Relaxed crystal structures

Mn4AsCl5 (I41/amd), relaxed in r2SCAN+U:
{"group": "I4_1/amd", "origin": 1, "cell": {"a": 5.222, "c": 32.562}, "sites": [["As", "4a", 0, 0, 0], ["Cl", "4b", 0, 0, 0.5], ["Mn", "8e", 0, 0, 0.0817], ["Cl", "8e", 0, 0, 0.1599], ["Mn", "8e", 0, 0, 0.259], ["Cl", "8e", 0, 0, 0.3342]]}

KMnCl2 (P4/mmm), relaxed in r2SCAN+U:
{"group": "P4/mmm", "cell": {"a": 4.967, "c": 8.721}, "sites": [["K", "1c", 0.5, 0.5, 0], ["K", "1d", 0.5, 0.5, 0.5], ["Mn", "2g", 0, 0, 0.159], ["Cl", "4i", 0, 0.5, 0.266]]}

CuMnCl4 (I-4m2), relaxed in r2SCAN+U:
{"group": "I-4m2", "cell": {"a": 5.097, "c": 10.304}, "sites": [["Mn", "2a", 0, 0, 0], ["Cu", "2c", 0, 0.5, 0.25], ["Cl", "4e", 0, 0, 0.2382], ["Cl", "4f", 0, 0.5, 0.0301]]}

MnMo2Cl6 (P42/mmc), relaxed in r2SCAN+U:
{"group": "P4_2/mmc", "cell": {"a": 4.958, "c": 18.218}, "sites": [["Mn", "2e", 0, 0, 0.25], ["Mo", "4i", 0, 0.5, 0.0792], ["Cl", "4g", 0, 0, 0.1017], ["Cl", "4h", 0.5, 0.5, 0.0936], ["Cl", "4i", 0, 0.5, 0.2367]]}

MnCr2Cl6 (P42/mmc), relaxed in r2SCAN+U:
{"group": "P4_2/mmc", "cell": {"a": 4.712, "c": 24.002}, "sites": [["Mn", "2e", 0, 0, 0.25], ["Cr", "4i", 0, 0.5, 0.1146], ["Cl", "4g", 0, 0, 0.1331], ["Cl", "4h", 0.5, 0.5, 0.0886], ["Cl", "4i", 0, 0.5, 0.2264]]}
